Relaxed surfaces of K8O18Sc9N18Zr18 (Cm)

Miller indices refer to the conventional cell with roughly a = 16.8 Å, b = 9.7 Å, c = 11.6 Å, beta = 99.2°. A slab's termination, or an adsorbate's site, needn't be the most stable one. Unless it was free, the lattice is the bulk crystal's, which may come from another functional.

A (001) slab (8 K, 18 N, 18 O, 9 Sc and 18 Zr atoms), relaxed in r2SCAN with the first 27 atoms held:
71
Lattice="9.6801 0 0 4.8401 8.389 0 0 0 25.0578" pbc="T T F"
Sc 9.68 1.848 10.781
Sc 3.227 1.865 10.828
Sc 6.453 1.865 10.828
Sc 4.84 4.659 10.806
Sc 8.064 4.659 10.815
Sc 11.297 4.659 10.815
Sc 6.439 7.465 10.803
Sc 9.68 7.462 10.793
Sc 12.921 7.465 10.803
N 0 0.001 12.115
N 4.84 2.798 12.125
N 8.068 2.8 12.119
N 11.293 2.8 12.119
N 3.225 5.588 12.12
N 6.455 5.588 12.12
N 9.68 5.593 12.107
N 8.072 8.385 12.116
N 11.288 8.385 12.116
Zr 1.595 0.943 13.477
Zr 4.84 0.907 13.48
Zr 8.085 0.943 13.477
Zr 3.248 3.741 13.483
Zr 6.432 3.741 13.483
Zr 9.68 3.705 13.472
Zr 4.84 6.498 13.479
Zr 8.087 6.536 13.471
Zr 11.273 6.536 13.471
K 3.058 0.004 7.834
K 6.622 0.004 7.834
K 1.538 2.657 7.833
K 8.142 2.657 7.833
K 4.84 2.791 7.848
K 9.68 5.59 7.839
K 3.31 5.735 7.834
K 6.37 5.735 7.834
O 4.84 0.925 9.686
O 3.224 3.732 9.686
O 6.456 3.732 9.686
O 9.68 3.719 9.691
O 8.061 6.529 9.691
O 11.299 6.529 9.691
O 1.637 0.948 9.761
O 8.043 0.948 9.761
O 4.84 6.495 9.761
N 8.069 4.662 14.847
N 11.292 4.662 14.847
N 6.455 7.456 14.847
N 12.906 7.456 14.847
N 3.227 1.863 14.85
N 6.453 1.863 14.85
N 9.68 1.865 14.858
N 4.84 4.66 14.863
N 9.68 7.454 14.858
Zr 9.68 0.005 16.154
Zr 4.84 2.802 16.159
Zr 8.071 2.792 16.155
Zr 11.289 2.792 16.155
Zr 3.233 5.59 16.156
Zr 6.448 5.59 16.156
Zr 9.68 5.597 16.16
Zr 8.07 8.387 16.157
Zr 11.29 8.387 16.157
O 1.616 0.93 17.124
O 4.84 0.934 17.126
O 8.064 0.93 17.124
O 3.221 3.727 17.126
O 6.459 3.727 17.126
O 9.68 3.734 17.124
O 4.84 6.531 17.125
O 8.065 6.522 17.124
O 11.296 6.522 17.124

A (001) slab with CO added as an adsorbate (1 C, 8 K, 18 N, 19 O, 9 Sc and 18 Zr atoms), relaxed in r2SCAN with the first 45 atoms held:
73
Lattice="9.6801 0 0 4.8401 8.389 0 0 0 25.0578" pbc="T T F"
O 1.616 0.93 6.684
O 4.84 0.934 6.682
O 8.064 0.93 6.684
O 3.221 3.727 6.681
O 6.459 3.727 6.681
O 9.68 3.734 6.684
O 4.84 6.531 6.683
O 8.065 6.522 6.684
O 11.296 6.522 6.684
Zr 4.84 2.802 7.649
Zr 9.68 5.597 7.648
Zr 9.68 0.005 7.653
Zr 8.071 2.792 7.653
Zr 11.289 2.792 7.653
Zr 3.233 5.59 7.652
Zr 6.448 5.59 7.652
Zr 8.07 8.387 7.65
Zr 11.29 8.387 7.65
N 9.68 1.865 8.95
N 4.84 4.66 8.945
N 9.68 7.454 8.95
N 3.227 1.863 8.958
N 6.453 1.863 8.958
N 8.069 4.662 8.961
N 11.292 4.662 8.961
N 6.455 7.456 8.96
N 12.906 7.456 8.96
Zr 1.595 0.943 10.33
Zr 4.84 0.907 10.328
Zr 8.085 0.943 10.33
Zr 3.248 3.741 10.325
Zr 6.432 3.741 10.325
Zr 9.68 3.705 10.336
Zr 4.84 6.498 10.329
Zr 8.087 6.536 10.337
Zr 11.273 6.536 10.337
N 0 0.001 11.693
N 4.84 2.798 11.683
N 8.068 2.8 11.689
N 11.293 2.8 11.689
N 3.225 5.588 11.687
N 6.455 5.588 11.687
N 9.68 5.593 11.7
N 8.072 8.385 11.692
N 11.288 8.385 11.692
Sc 9.679 1.844 12.999
Sc 3.224 1.868 12.955
Sc 6.453 1.864 12.954
Sc 11.298 4.648 12.978
Sc 4.841 4.662 12.972
Sc 8.055 4.66 12.977
Sc 6.439 7.466 12.977
Sc 9.689 7.462 12.987
Sc 12.923 7.466 12.981
O 1.648 0.935 14.014
O 8.047 0.954 14.005
O 4.832 6.495 14.01
O 4.855 0.932 14.088
O 3.22 3.723 14.085
O 6.447 3.741 14.084
O 9.678 3.711 14.091
O 8.064 6.53 14.093
O 11.295 6.527 14.087
K 3.217 0.021 15.915
K 8.063 2.72 15.946
K 4.833 2.824 15.911
K 9.68 5.565 15.926
K 12.937 5.671 15.949
K 6.289 5.925 16.038
K 11.583 8.388 16.011
K 11.095 2.478 16.051
C 9.407 0.027 16.974
O 5.757 8.377 17.135

A (001) slab (8 K, 18 N, 18 O, 9 Sc and 18 Zr atoms), relaxed in r2SCAN with the first 45 atoms held:
71
Lattice="9.6801 0 0 4.8401 8.389 0 0 0 25.0578" pbc="T T F"
O 1.616 0.93 6.684
O 4.84 0.934 6.682
O 8.064 0.93 6.684
O 3.221 3.727 6.681
O 6.459 3.727 6.681
O 9.68 3.734 6.684
O 4.84 6.531 6.683
O 8.065 6.522 6.684
O 11.296 6.522 6.684
Zr 4.84 2.802 7.649
Zr 9.68 5.597 7.648
Zr 9.68 0.005 7.653
Zr 8.071 2.792 7.653
Zr 11.289 2.792 7.653
Zr 3.233 5.59 7.652
Zr 6.448 5.59 7.652
Zr 8.07 8.387 7.65
Zr 11.29 8.387 7.65
N 9.68 1.865 8.95
N 4.84 4.66 8.945
N 9.68 7.454 8.95
N 3.227 1.863 8.958
N 6.453 1.863 8.958
N 8.069 4.662 8.961
N 11.292 4.662 8.961
N 6.455 7.456 8.96
N 12.906 7.456 8.96
Zr 1.595 0.943 10.33
Zr 4.84 0.907 10.328
Zr 8.085 0.943 10.33
Zr 3.248 3.741 10.325
Zr 6.432 3.741 10.325
Zr 9.68 3.705 10.336
Zr 4.84 6.498 10.329
Zr 8.087 6.536 10.337
Zr 11.273 6.536 10.337
N 0 0.001 11.693
N 4.84 2.798 11.683
N 8.068 2.8 11.689
N 11.293 2.8 11.689
N 3.225 5.588 11.687
N 6.455 5.588 11.687
N 9.68 5.593 11.7
N 8.072 8.385 11.692
N 11.288 8.385 11.692
Sc 3.228 1.863 12.948
Sc 6.454 1.867 12.948
Sc 9.681 1.844 12.989
Sc 4.839 4.658 12.964
Sc 8.064 4.655 12.967
Sc 11.3 4.659 12.968
Sc 6.435 7.464 12.971
Sc 9.677 7.463 12.986
Sc 12.923 7.467 12.971
O 8.041 0.944 14.018
O 1.635 0.95 14.018
O 4.845 6.494 14.018
O 4.837 0.925 14.097
O 3.226 3.734 14.095
O 6.457 3.729 14.096
O 9.681 3.719 14.091
O 8.062 6.528 14.092
O 11.298 6.529 14.092
K 6.587 0.01 15.928
K 1.561 2.682 15.927
K 4.839 2.791 15.928
K 9.681 5.591 15.941
K 6.382 5.699 15.926
K 8.165 2.632 15.953
K 13.002 5.768 15.952
K 7.864 8.384 15.953

A (001) slab (8 K, 18 N, 18 O, 9 Sc and 18 Zr atoms), relaxed in HSE06+D4 with the first 45 atoms held:
71
Lattice="9.6801 0 0 4.8401 8.389 0 0 0 25.0578" pbc="T T F"
O 1.616 0.93 6.684
O 4.84 0.934 6.682
O 8.064 0.93 6.684
O 3.221 3.727 6.681
O 6.459 3.727 6.681
O 9.68 3.734 6.684
O 4.84 6.531 6.683
O 8.065 6.522 6.684
O 11.296 6.522 6.684
Zr 4.84 2.802 7.649
Zr 9.68 5.597 7.648
Zr 9.68 0.005 7.653
Zr 8.071 2.792 7.653
Zr 11.289 2.792 7.653
Zr 3.233 5.59 7.652
Zr 6.448 5.59 7.652
Zr 8.07 8.387 7.65
Zr 11.29 8.387 7.65
N 9.68 1.865 8.95
N 4.84 4.66 8.945
N 9.68 7.454 8.95
N 3.227 1.863 8.958
N 6.453 1.863 8.958
N 8.069 4.662 8.961
N 11.292 4.662 8.961
N 6.455 7.456 8.96
N 12.906 7.456 8.96
Zr 1.595 0.943 10.33
Zr 4.84 0.907 10.328
Zr 8.085 0.943 10.33
Zr 3.248 3.741 10.325
Zr 6.432 3.741 10.325
Zr 9.68 3.705 10.336
Zr 4.84 6.498 10.329
Zr 8.087 6.536 10.337
Zr 11.273 6.536 10.337
N 0 0.001 11.693
N 4.84 2.798 11.683
N 8.068 2.8 11.689
N 11.293 2.8 11.689
N 3.225 5.588 11.687
N 6.455 5.588 11.687
N 9.68 5.593 11.7
N 8.072 8.385 11.692
N 11.288 8.385 11.692
Sc 3.227 1.864 12.931
Sc 6.453 1.864 12.931
Sc 4.84 4.659 12.946
Sc 8.061 4.656 12.948
Sc 11.299 4.656 12.948
Sc 9.68 1.844 12.969
Sc 6.436 7.466 12.952
Sc 9.68 7.463 12.967
Sc 12.924 7.466 12.952
O 1.637 0.947 13.986
O 8.043 0.947 13.986
O 4.84 6.495 13.986
O 4.84 0.926 14.057
O 3.225 3.731 14.056
O 6.456 3.731 14.056
O 9.68 3.718 14.053
O 8.061 6.528 14.054
O 11.299 6.528 14.054
K 3.059 0.002 15.916
K 6.621 0.002 15.916
K 1.537 2.657 15.916
K 8.143 2.657 15.916
K 4.84 2.792 15.905
K 9.68 5.59 15.92
K 3.309 5.733 15.915
K 6.371 5.733 15.915

A (001) slab with CO added as an adsorbate (1 C, 8 K, 18 N, 19 O, 9 Sc and 18 Zr atoms), relaxed in HSE06+D4 with the first 45 atoms held:
73
Lattice="9.6801 0 0 4.8401 8.389 0 0 0 25.0578" pbc="T T F"
O 1.616 0.93 6.684
O 4.84 0.934 6.682
O 8.064 0.93 6.684
O 3.221 3.727 6.681
O 6.459 3.727 6.681
O 9.68 3.734 6.684
O 4.84 6.531 6.683
O 8.065 6.522 6.684
O 11.296 6.522 6.684
Zr 4.84 2.802 7.649
Zr 9.68 5.597 7.648
Zr 9.68 0.005 7.653
Zr 8.071 2.792 7.653
Zr 11.289 2.792 7.653
Zr 3.233 5.59 7.652
Zr 6.448 5.59 7.652
Zr 8.07 8.387 7.65
Zr 11.29 8.387 7.65
N 9.68 1.865 8.95
N 4.84 4.66 8.945
N 9.68 7.454 8.95
N 3.227 1.863 8.958
N 6.453 1.863 8.958
N 8.069 4.662 8.961
N 11.292 4.662 8.961
N 6.455 7.456 8.96
N 12.906 7.456 8.96
Zr 1.595 0.943 10.33
Zr 4.84 0.907 10.328
Zr 8.085 0.943 10.33
Zr 3.248 3.741 10.325
Zr 6.432 3.741 10.325
Zr 9.68 3.705 10.336
Zr 4.84 6.498 10.329
Zr 8.087 6.536 10.337
Zr 11.273 6.536 10.337
N 0 0.001 11.693
N 4.84 2.798 11.683
N 8.068 2.8 11.689
N 11.293 2.8 11.689
N 3.225 5.588 11.687
N 6.455 5.588 11.687
N 9.68 5.593 11.7
N 8.072 8.385 11.692
N 11.288 8.385 11.692
Sc 3.224 1.862 12.926
Sc 6.456 1.864 12.925
Sc 4.837 4.661 12.938
Sc 8.065 4.651 12.938
Sc 11.303 4.661 12.944
Sc 6.435 7.465 12.946
Sc 9.68 1.844 12.97
Sc 9.676 7.465 12.962
Sc 12.923 7.469 12.951
O 8.04 0.941 13.98
O 1.633 0.952 13.985
O 4.853 6.492 13.986
O 4.826 0.927 14.056
O 3.23 3.742 14.056
O 6.458 3.721 14.061
O 9.678 3.721 14.055
O 8.062 6.526 14.063
O 11.302 6.53 14.059
K 6.529 0.029 15.896
K 8.186 2.586 15.943
K 11.25 2.727 15.898
K 4.821 2.786 15.868
K 6.42 5.625 15.857
K 9.695 5.591 15.883
K 13.045 5.85 15.947
K 7.785 8.374 15.939
C 9.492 0.265 17.057
O 5.277 7.658 17.149
